Relaxed point defects in CdGa4P4S (R3m)

Each is one defect in a periodic cell, named by the atoms that it adds and removes. Nearby atoms may have rearranged, and its site needn't be the most stable one. Unless it was free, the lattice is the bulk crystal's, which may come from another functional.

Ti in place of one Cd atom (Cd6Ga28P28S7Ti, atomic moments summing to 1.5 μB), relaxed in r2SCAN:
70
Lattice="-7.77 -6.729 0 1.9425 -10.0935 0 0 -2.243 16.1515" pbc="T T T"
Cd -3.903 -13.452 0.032
Cd -5.813 -10.094 0.027
Cd -1.953 -10.113 0.032
Cd -3.867 -6.723 0.031
Cd -0.005 -6.738 0.032
Cd -1.952 -3.367 0.032
P -5.839 -16.818 2.343
P -3.895 -13.451 2.522
P -5.837 -10.087 2.518
P -1.953 -10.094 2.521
P -3.893 -6.725 2.519
P -0.01 -6.729 2.522
P -1.949 -3.364 2.52
Ga -5.827 -14.623 3.243
Ga 0.035 -11.198 3.242
Ga -5.865 -7.828 3.242
Ga -3.889 -11.214 3.283
Ga -1.946 -7.854 3.28
Ga -3.886 -4.486 3.276
Ga 0.002 -4.49 3.276
P -5.836 -14.588 5.628
P -3.893 -11.212 5.65
P 0.003 -11.204 5.628
P -5.842 -7.843 5.629
P -3.894 -4.481 5.649
P -1.951 -7.847 5.652
P -0.004 -4.483 5.651
Ga -3.888 -15.703 6.404
Ga -5.826 -12.349 6.399
Ga -1.933 -12.331 6.398
Ga -3.892 -8.97 6.402
Ga 0.003 -8.973 6.409
Ga -1.943 -5.606 6.41
Ga 0.002 -2.241 6.404
P -3.892 -15.7 8.781
P -5.831 -12.344 8.779
P -1.939 -12.331 8.778
P -3.891 -8.967 8.783
P -0.002 -8.968 8.785
P -1.948 -5.606 8.786
P -0.004 -2.242 8.782
Ga -5.824 -16.827 9.548
Ga -3.876 -13.461 9.542
Ga -5.824 -10.102 9.54
Ga -1.936 -10.094 9.547
Ga -3.885 -6.73 9.549
Ga -1.938 -3.366 9.549
Ga 0.002 -6.728 9.55
P -5.829 -16.823 11.925
P -3.886 -13.455 11.92
P -5.826 -10.094 11.918
P -1.948 -10.091 11.928
P -3.884 -6.725 11.929
P 0.001 -6.735 11.928
P -1.944 -3.365 11.926
Ga -5.817 -14.584 12.672
Ga -1.94 -14.581 12.672
Ga -3.88 -11.219 12.674
Ga 0.002 -11.218 12.662
Ga -5.818 -7.853 12.658
Ga -1.936 -7.854 12.672
Ga 0.008 -4.495 12.655
S -5.842 -14.572 14.97
S -1.955 -14.594 14.97
S -3.872 -11.204 14.973
S 0.028 -11.246 14.991
S -5.852 -7.865 14.986
S -1.933 -7.845 14.97
S -0.002 -4.459 14.984
Ti -7.761 -8.978 15.936

Ti in place of one Cd atom (Cd6Ga28P28S7Ti, charge +1, atomic moments summing to 0.8 μB), relaxed in r2SCAN:
70
Lattice="-7.77 -6.729 0 1.9425 -10.0935 0 0 -2.243 16.1515" pbc="T T T"
Cd -3.904 -13.44 0.041
Cd -5.765 -10.115 0.032
Cd -1.947 -10.126 0.033
Cd -3.87 -6.716 0.037
Cd -0.012 -6.698 0.043
Cd -1.953 -3.361 0.045
P -5.856 -16.843 2.348
P -3.893 -13.459 2.525
P -5.842 -10.099 2.518
P -1.961 -10.092 2.519
P -3.894 -6.717 2.518
P -0.019 -6.735 2.524
P -1.945 -3.367 2.527
Ga -5.832 -14.601 3.243
Ga -5.836 -7.85 3.238
Ga -3.891 -11.219 3.289
Ga -0.004 -11.215 3.262
Ga -1.954 -7.855 3.289
Ga -3.883 -4.484 3.288
Ga -0.002 -4.497 3.291
P -5.839 -14.598 5.62
P 0 -11.206 5.636
P -5.849 -7.839 5.62
P -3.898 -11.212 5.651
P -1.954 -7.849 5.656
P -3.893 -4.481 5.655
P -0.007 -4.486 5.658
Ga -3.887 -15.702 6.404
Ga -5.829 -12.353 6.395
Ga -1.939 -12.331 6.4
Ga -3.895 -8.97 6.4
Ga -0.002 -8.974 6.415
Ga -1.945 -5.61 6.415
Ga 0.001 -2.243 6.404
P -3.893 -15.7 8.783
P -5.832 -12.348 8.776
P -1.94 -12.329 8.78
P -3.893 -8.966 8.784
P -0.002 -8.965 8.793
P -1.952 -5.608 8.791
P -0.005 -2.244 8.783
Ga -5.824 -16.829 9.54
Ga -3.876 -13.46 9.538
Ga -5.824 -10.107 9.527
Ga -1.936 -10.092 9.543
Ga -1.941 -3.368 9.54
Ga -3.889 -6.731 9.552
Ga 0.001 -6.723 9.552
P -5.835 -16.819 11.929
P -3.888 -13.454 11.92
P -5.822 -10.103 11.916
P -1.939 -10.089 11.935
P -3.892 -6.734 11.941
P -0.001 -6.72 11.943
P -1.955 -3.368 11.928
Ga 0.01 -11.226 12.646
Ga -5.834 -7.866 12.638
Ga 0.005 -4.474 12.645
Ga -5.818 -14.576 12.668
Ga -1.951 -14.587 12.671
Ga -3.869 -11.223 12.672
Ga -1.936 -7.851 12.674
S -5.839 -14.578 14.969
S -1.954 -14.604 14.973
S -3.845 -11.194 14.976
S 0.102 -11.236 15.016
S -5.94 -7.896 14.999
S -1.948 -7.828 14.978
S 0.034 -4.409 15.018
Ti -0.004 -2.254 15.985

Ti in place of one Cd atom (Cd15Ga64P64S16Ti, charge +2), relaxed in r2SCAN:
160
Lattice="-15.54 0 0 -7.77 -13.458 0 -7.77 4.486 16.1515" pbc="T T T"
Cd -15.541 -13.447 0.021
Cd -17.474 -10.083 0.039
Cd -13.614 -10.084 0.04
Cd -19.419 -6.731 0.02
Cd -15.541 -6.742 0.038
Cd -11.664 -6.732 0.021
Cd -7.773 -6.719 0.023
Cd -9.706 -3.365 0.023
Cd -5.837 -3.368 0.023
Cd -9.717 -10.036 0.056
Cd -5.832 -10.031 0.06
Cd -13.546 -3.392 0.056
Cd -1.997 -3.391 0.06
Cd -11.604 -0.026 0.06
Cd -3.94 -0.031 0.06
P -15.541 0.003 2.302
P -21.36 -10.085 2.542
P -17.484 -10.089 2.53
P -13.607 -10.089 2.531
P -9.732 -10.084 2.537
P -19.427 -6.728 2.521
P -15.546 -6.733 2.53
P -11.666 -6.73 2.522
P -7.775 -6.725 2.524
P -17.484 -3.377 2.542
P -13.603 -3.379 2.538
P -9.716 -3.364 2.524
P -5.833 -3.363 2.524
P -11.646 0.012 2.542
P -7.776 0.008 2.522
P -3.902 0.012 2.541
Ga -23.317 -11.191 3.252
Ga -19.416 -11.204 3.309
Ga -15.545 -11.213 3.302
Ga -11.674 -11.204 3.307
Ga -21.373 -7.834 3.303
Ga -17.489 -7.848 3.3
Ga -13.603 -7.849 3.302
Ga -9.719 -7.833 3.301
Ga -19.442 -4.491 3.304
Ga -15.543 -4.503 3.307
Ga -11.646 -4.494 3.302
Ga -7.775 -4.484 3.301
Ga -17.508 -1.131 3.256
Ga -13.58 -1.133 3.251
Ga -9.704 -1.128 3.304
Ga -5.845 -1.126 3.303
P -23.31 -11.237 5.626
P -17.463 -1.111 5.629
P -13.615 -1.11 5.626
P -19.421 -11.213 5.672
P -15.539 -11.215 5.669
P -11.656 -11.213 5.671
P -21.365 -7.851 5.67
P -17.481 -7.851 5.668
P -13.597 -7.85 5.67
P -9.715 -7.849 5.668
P -19.421 -4.487 5.67
P -15.538 -4.489 5.671
P -11.656 -4.489 5.669
P -7.768 -4.486 5.677
P -9.71 -1.119 5.67
P -5.83 -1.118 5.669
Ga -23.311 -8.981 6.402
Ga -19.42 -8.97 6.43
Ga -15.537 -8.973 6.424
Ga -11.655 -8.97 6.431
Ga -21.363 -5.608 6.435
Ga -17.479 -5.612 6.43
Ga -13.594 -5.612 6.431
Ga -9.711 -5.608 6.437
Ga -19.418 -2.238 6.403
Ga -15.538 -2.244 6.416
Ga -11.661 -2.24 6.401
Ga -7.769 -2.243 6.437
Ga -17.481 1.122 6.416
Ga -13.595 1.122 6.414
Ga -9.707 1.122 6.431
Ga -5.828 1.123 6.431
P -23.311 -8.979 8.779
P -19.428 -8.97 8.803
P -15.539 -8.972 8.798
P -11.652 -8.97 8.803
P -21.364 -5.609 8.809
P -17.484 -5.604 8.802
P -13.598 -5.603 8.803
P -9.718 -5.61 8.812
P -19.419 -2.238 8.78
P -15.542 -2.237 8.787
P -11.663 -2.238 8.779
P -7.771 -2.236 8.812
P -17.48 1.121 8.787
P -13.602 1.121 8.786
P -9.715 1.121 8.803
P -5.827 1.12 8.803
Ga -25.248 -10.098 9.549
Ga -21.372 -10.097 9.548
Ga -17.483 -10.093 9.539
Ga -13.595 -10.094 9.54
Ga -15.54 -6.728 9.538
Ga -17.481 -3.358 9.548
Ga -13.601 -3.356 9.548
Ga -19.419 -0.001 9.549
Ga -11.663 -0.001 9.547
Ga -23.31 -6.737 9.553
Ga -19.417 -6.732 9.564
Ga -11.665 -6.731 9.567
Ga -21.361 -3.36 9.552
Ga -9.721 -3.36 9.553
Ga -15.54 0.002 9.552
Ga -7.771 0.01 9.566
P -25.245 -10.095 11.926
P -21.375 -10.095 11.925
P -17.498 -10.1 11.931
P -13.582 -10.099 11.933
P -23.31 -6.731 11.932
P -15.541 -6.708 11.931
P -21.366 -3.362 11.931
P -17.485 -3.353 11.925
P -13.599 -3.354 11.925
P -9.716 -3.362 11.932
P -19.418 -0.003 11.925
P -15.538 0.002 11.927
P -11.661 -0.002 11.924
P -19.425 -6.727 11.957
P -11.656 -6.728 11.959
P -7.769 0.003 11.959
Ga -17.468 -7.856 12.614
Ga -13.613 -7.856 12.62
Ga -7.769 2.263 12.616
Ga -25.247 -7.861 12.679
Ga -21.372 -7.86 12.678
Ga -23.31 -4.485 12.674
Ga -19.419 -4.474 12.678
Ga -15.542 -4.457 12.67
Ga -11.663 -4.474 12.677
Ga -21.354 -1.12 12.677
Ga -17.475 -1.115 12.681
Ga -13.602 -1.117 12.681
Ga -9.724 -1.119 12.677
Ga -19.402 2.232 12.67
Ga -15.539 2.237 12.681
Ga -11.677 2.232 12.669
S -29.284 -7.932 15.04
S -17.34 -7.937 15.034
S -25.276 -7.841 14.98
S -21.343 -7.841 14.98
S -27.205 -4.508 14.979
S -23.313 -4.484 14.973
S -19.421 -4.508 14.979
S -15.544 -4.5 14.973
S -25.235 -1.1 14.979
S -21.386 -1.101 14.979
S -17.491 -1.121 14.978
S -13.593 -1.123 14.978
S -19.439 2.256 14.973
S -15.54 2.254 14.978
S -11.642 2.253 14.971
S -23.314 2.416 15.036
Ti -15.544 -8.969 16.005

Ti in place of one Cd atom (Cd6Ga28P28S7Ti, charge +2), loosely relaxed in HSE06:
70
Lattice="-7.77 -6.729 0 1.9425 -10.0935 0 0 -2.243 16.1515" pbc="T T T"
Cd -3.917 -13.406 0.046
Cd -5.763 -10.106 0.039
Cd -1.984 -10.142 0.044
Cd -0.008 -6.696 0.048
Cd -3.846 -6.735 0.052
Cd -1.977 -3.374 0.057
P -5.83 -16.825 2.288
P -3.885 -13.458 2.525
P -5.835 -10.112 2.518
P -1.964 -10.088 2.522
P -3.881 -6.716 2.526
P -0.022 -6.728 2.523
P -1.942 -3.375 2.532
Ga -5.833 -14.556 3.244
Ga -0.026 -11.226 3.243
Ga -5.802 -7.872 3.236
Ga -3.888 -11.223 3.302
Ga -1.947 -7.856 3.299
Ga -3.882 -4.485 3.3
Ga 0.002 -4.493 3.301
P -5.834 -14.601 5.616
P 0.018 -11.197 5.613
P -5.855 -7.835 5.611
P -3.89 -11.214 5.659
P -1.955 -7.848 5.659
P -3.889 -4.477 5.658
P -0.009 -4.493 5.662
Ga -3.881 -15.701 6.397
Ga -5.825 -12.353 6.386
Ga -1.926 -12.327 6.388
Ga -3.897 -8.969 6.389
Ga -0.002 -8.97 6.403
Ga -1.947 -5.612 6.416
Ga 0.003 -2.249 6.392
P -3.886 -15.702 8.776
P -5.83 -12.346 8.767
P -1.941 -12.327 8.77
P -3.89 -8.972 8.774
P -0.003 -8.964 8.783
P -1.951 -5.612 8.795
P 0 -2.242 8.77
Ga -5.822 -16.825 9.516
Ga -3.876 -13.46 9.522
Ga -5.823 -10.105 9.51
Ga -1.933 -10.095 9.534
Ga -3.89 -6.741 9.544
Ga 0.005 -6.723 9.543
Ga -1.938 -3.366 9.514
P -5.828 -16.804 11.917
P -3.883 -13.456 11.912
P -5.813 -10.105 11.916
P -1.933 -10.089 11.94
P -3.896 -6.737 11.946
P -0.005 -6.715 11.944
P -1.962 -3.372 11.915
Ga 0.027 -11.23 12.603
Ga -5.845 -7.87 12.61
Ga 0.004 -4.461 12.609
Ga -5.817 -14.563 12.661
Ga -1.956 -14.59 12.669
Ga -3.861 -11.229 12.665
Ga -1.936 -7.85 12.673
S -5.854 -14.563 14.97
S -1.957 -14.608 14.977
S 0.152 -11.32 15.033
S -3.857 -11.19 14.974
S -5.991 -7.937 15.038
S -1.94 -7.834 14.985
S 0.006 -4.307 15.04
Ti -0.002 -2.245 16.013

Ti in place of one Cd atom (Cd6Ga28P28S7Ti, charge +1, atomic moments summing to 0.9 μB), relaxed in HSE06:
70
Lattice="-7.77 -6.729 0 1.9425 -10.0935 0 0 -2.243 16.1515" pbc="T T T"
Cd -3.907 -13.434 0.031
Cd -5.79 -10.095 0.025
Cd -1.964 -10.127 0.03
Cd -3.864 -6.726 0.035
Cd -0.004 -6.72 0.028
Cd -1.957 -3.368 0.037
P -5.84 -16.823 2.36
P -3.896 -13.457 2.522
P -5.841 -10.097 2.518
P -1.956 -10.091 2.52
P -3.897 -6.72 2.522
P -0.017 -6.735 2.517
P -1.949 -3.365 2.524
Ga -5.832 -14.594 3.252
Ga -3.89 -11.218 3.289
Ga 0.004 -11.211 3.254
Ga -5.84 -7.851 3.251
Ga -1.952 -7.853 3.287
Ga -3.887 -4.484 3.289
Ga -0.003 -4.497 3.286
P -5.84 -14.588 5.63
P 0.003 -11.205 5.633
P -5.848 -7.843 5.631
P -3.897 -11.215 5.656
P -1.954 -7.849 5.658
P -3.895 -4.483 5.659
P -0.009 -4.486 5.657
Ga -3.89 -15.703 6.405
Ga -5.83 -12.348 6.405
Ga -1.936 -12.332 6.4
Ga -3.894 -8.972 6.403
Ga -0.002 -8.973 6.411
Ga -1.946 -5.61 6.415
Ga -0.001 -2.244 6.408
P -3.89 -15.7 8.783
P -5.832 -12.343 8.786
P -1.94 -12.331 8.78
P -3.89 -8.969 8.786
P -0.004 -8.969 8.79
P -1.951 -5.613 8.794
P -0.005 -2.242 8.787
Ga -5.823 -16.824 9.535
Ga -3.875 -13.46 9.537
Ga -5.823 -10.101 9.53
Ga -1.936 -10.097 9.544
Ga -1.939 -3.371 9.536
Ga -3.89 -6.735 9.552
Ga 0.002 -6.729 9.55
P -5.83 -16.813 11.923
P -3.883 -13.455 11.92
P -5.819 -10.102 11.921
P -1.936 -10.091 11.937
P -3.891 -6.734 11.943
P -0.002 -6.722 11.94
P -1.952 -3.37 11.924
Ga 0.018 -11.227 12.637
Ga -5.835 -7.864 12.635
Ga 0.007 -4.476 12.639
Ga -5.816 -14.572 12.669
Ga -1.947 -14.587 12.672
Ga -3.866 -11.224 12.673
Ga -1.934 -7.853 12.676
S -5.844 -14.563 14.972
S -1.955 -14.601 14.976
S 0.085 -11.283 15.006
S -3.863 -11.195 14.976
S -5.914 -7.897 15.004
S -1.938 -7.842 14.982
S 0 -4.389 15.006
Ti -7.762 -8.975 15.993

Ti in place of one Cd atom (Cd6Ga28P28S7Ti, atomic moments summing to 1.6 μB), relaxed in HSE06:
70
Lattice="-7.77 -6.729 0 1.9425 -10.0935 0 0 -2.243 16.1515" pbc="T T T"
Cd -3.897 -13.456 0.018
Cd -5.824 -10.094 0.015
Cd -1.952 -10.105 0.017
Cd -3.879 -6.724 0.017
Cd -0.003 -6.74 0.016
Cd -1.947 -3.364 0.017
P -5.839 -16.818 2.38
P -3.899 -13.456 2.517
P -5.837 -10.085 2.514
P -1.948 -10.094 2.515
P -3.9 -6.725 2.514
P -0.007 -6.733 2.513
P -1.949 -3.358 2.514
Ga -5.829 -14.622 3.254
Ga -3.888 -11.215 3.274
Ga 0.034 -11.197 3.253
Ga -1.948 -7.852 3.27
Ga -5.866 -7.83 3.252
Ga -3.885 -4.484 3.272
Ga 0 -4.492 3.269
P -5.836 -14.58 5.638
P -3.894 -11.212 5.649
P -0.002 -11.208 5.637
P -5.839 -7.844 5.636
P -1.949 -7.848 5.649
P -3.894 -4.482 5.65
P -0.005 -4.48 5.648
Ga -3.889 -15.703 6.407
Ga -5.828 -12.342 6.405
Ga -1.937 -12.333 6.402
Ga -3.889 -8.97 6.403
Ga 0.003 -8.974 6.409
Ga -1.941 -5.607 6.407
Ga 0.001 -2.239 6.408
P -3.888 -15.699 8.785
P -5.83 -12.338 8.785
P -1.941 -12.334 8.781
P -3.889 -8.968 8.783
P -0.003 -8.972 8.786
P -1.946 -5.607 8.784
P -0.004 -2.243 8.786
Ga -5.822 -16.826 9.547
Ga -3.877 -13.459 9.546
Ga -5.822 -10.097 9.545
Ga -1.939 -10.096 9.546
Ga -3.881 -6.731 9.549
Ga 0.005 -6.733 9.547
Ga -1.938 -3.369 9.548
P -5.828 -16.823 11.925
P -3.885 -13.457 11.925
P -5.825 -10.095 11.923
P -1.944 -10.092 11.925
P -3.883 -6.729 11.927
P 0.002 -6.732 11.925
P -1.944 -3.365 11.926
Ga -5.817 -14.584 12.674
Ga -1.937 -14.583 12.673
Ga -3.877 -11.22 12.675
Ga 0.004 -11.219 12.666
Ga -5.817 -7.854 12.663
Ga -1.933 -7.855 12.674
Ga 0.008 -4.494 12.661
S -5.836 -14.574 14.972
S -1.952 -14.587 14.97
S -3.882 -11.208 14.973
S 0.019 -11.241 14.981
S -5.846 -7.86 14.978
S -1.938 -7.847 14.973
S -0.004 -4.465 14.975
Ti 0.007 -2.248 15.958
